Relaxed point defects in MgInPd6 (Fm-3m)

Each is one defect in a periodic cell, named by the atoms that it adds and removes. Nearby atoms may have rearranged, and its site needn't be the most stable one. Unless it was free, the lattice is the bulk crystal's, which may come from another functional.

One Mg vacancy (In6Mg5Pd36), relaxed in r2SCAN:
47
Lattice="7.9348 3.9674 -3.9674 3.9674 -7.9348 -3.9674 -7.9348 3.9674 -3.9674" pbc="T T T"
Pd 1.998 -0.003 -9.936
Mg 0 -0.018 -7.953
Pd -1.998 -2.001 -7.937
Pd 1.998 -1.981 -7.938
Pd 5.943 -1.979 -7.933
Pd 9.924 -1.995 -7.934
In 3.972 0.004 -7.937
Pd 1.99 1.974 -7.941
In 0.005 3.969 -7.938
Pd -1.99 -3.967 -5.963
Pd -3.967 -1.999 -5.966
Pd 0.002 -1.988 -5.961
Pd 7.933 -1.994 -5.956
Pd -1.99 -0.006 -5.96
Pd 1.984 0 -5.951
Pd 0 1.971 -5.964
Pd -1.969 3.971 -5.953
Pd 1.975 3.966 -5.956
Pd 0.005 5.969 -5.969
Pd 1.992 -3.966 -5.946
Pd 5.936 -3.971 -5.949
Pd 3.967 -1.971 -5.938
Pd 5.957 0.006 -5.942
Pd -3.966 1.994 -5.946
Pd 3.966 1.988 -5.941
Pd 5.957 3.967 -5.94
Mg 0 -3.966 -3.966
In 3.963 -3.969 -3.964
Pd -1.984 -1.984 -3.967
Pd 1.978 -1.974 -3.962
Pd 5.951 -1.984 -3.967
Mg -3.967 -0.001 -3.969
In -0.005 -0.004 -3.965
Pd -5.957 1.995 -3.968
Pd -1.975 1.979 -3.969
Pd 1.969 1.981 -3.964
Pd 5.965 2.001 -3.965
In -3.961 3.968 -3.968
Mg 0 3.967 -3.967
In 3.961 3.967 -3.967
Mg 3.967 0.018 -3.949
Pd 1.984 -3.967 -1.984
Pd 0 -1.969 -1.969
Pd 1.969 0.003 -1.966
Pd -3.967 1.984 -1.984
Pd -0.005 1.966 -1.966
Pd 3.967 1.984 -1.984

One Pd vacancy (In6Mg6Pd35), relaxed in r2SCAN:
47
Lattice="7.9348 3.9674 -3.9674 3.9674 -7.9348 -3.9674 -7.9348 3.9674 -3.9674" pbc="T T T"
Pd 3.97 -1.968 -9.925
Pd 1.998 0.025 -9.916
Pd 1.992 3.946 -9.919
In 3.971 0.044 -7.979
Pd 1.998 1.981 -7.96
In 0.009 -3.966 -7.932
In 7.926 -3.965 -7.934
Mg -3.967 -3.941 -7.908
Pd -1.998 -1.981 -7.91
Pd 1.996 -1.975 -7.939
Pd 5.942 -1.977 -7.942
Pd 9.927 -1.983 -7.914
Mg 0 0 -7.935
In -0.009 3.966 -7.938
Pd -1.992 -3.946 -5.95
Pd 0.007 -1.983 -5.952
Pd 3.967 -1.984 -5.951
Pd 7.927 -1.984 -5.95
Pd -1.998 -0.025 -5.954
Pd 1.996 0.004 -5.96
Pd 5.942 0.007 -5.958
Pd 0 1.983 -5.952
Pd 3.97 1.99 -5.967
Pd -1.984 3.967 -5.951
Pd 1.984 3.961 -5.965
Pd 3.964 -5.957 -5.935
Pd 7.935 -5.95 -5.95
Pd 1.993 -3.975 -5.944
Pd 5.939 -3.971 -5.942
Pd -3.97 1.968 -5.945
Mg 0 -3.967 -3.967
Pd -1.992 -1.985 -3.988
Pd 1.993 -1.991 -3.96
Pd 5.939 -1.993 -3.964
Mg -3.967 -0.026 -3.994
In 0.009 -0.003 -3.968
Mg 3.967 0.004 -3.964
Pd -5.951 1.984 -3.967
Pd -1.984 1.97 -3.973
Pd 1.984 1.984 -3.967
Pd 5.951 1.998 -3.961
Mg 0 3.964 -3.971
In 3.964 -4.012 -3.923
Pd 0 -1.97 -1.97
Pd -1.984 0 -1.984
Pd 1.984 0.006 -1.97
Pd -3.967 1.97 -1.997

One In vacancy (In5Mg6Pd36), relaxed in r2SCAN:
47
Lattice="7.9348 3.9674 -3.9674 3.9674 -7.9348 -3.9674 -7.9348 3.9674 -3.9674" pbc="T T T"
Pd 3.967 -1.969 -9.904
Pd 1.984 0 -9.918
Mg -3.959 -3.959 -7.934
In 0 -3.966 -7.933
Mg 3.959 -3.966 -7.927
Pd -1.984 -1.984 -7.935
Pd 1.969 -1.967 -7.92
Pd 5.951 -1.984 -7.935
Mg -0.009 -0.008 -7.936
In 3.967 0.018 -7.917
Pd -1.966 1.97 -7.93
Pd 1.96 1.975 -7.925
In 0 3.967 -7.935
Mg 3.952 3.967 -7.935
Pd 1.984 -3.967 -5.951
Pd 5.936 -3.982 -5.968
Pd 7.935 -1.998 -5.966
Pd 5.975 0.009 -5.96
Pd -3.967 1.984 -5.951
Pd 3.967 1.984 -5.951
Pd -1.969 -3.953 -5.934
Pd -3.966 -1.969 -5.933
Pd 0 -1.95 -5.918
Pd 3.966 -1.966 -5.936
Pd -1.963 -0.001 -5.922
Pd 1.954 0.002 -5.915
Pd -0.007 1.944 -5.911
Pd -1.966 3.963 -5.937
Pd 1.96 3.958 -5.942
Pd 1.999 -5.968 -3.982
Mg 0.009 -3.969 -3.975
In 3.967 -3.969 -3.969
Pd 1.963 -1.954 -3.968
Pd -1.954 -1.947 -3.965
Mg 3.983 0 -3.967
Pd 1.954 1.947 -3.97
Pd -5.969 1.998 -3.972
Pd -1.963 1.954 -3.967
Pd 5.975 1.993 -3.977
In 3.967 3.95 -3.985
Pd 1.966 -3.963 -1.998
Pd 0.007 -1.944 -2.024
Pd -1.954 -0.002 -2.02
Pd 1.963 0.001 -2.013
Pd -3.966 1.966 -1.998
Pd 0 1.95 -2.017
Pd 3.966 1.969 -2.002
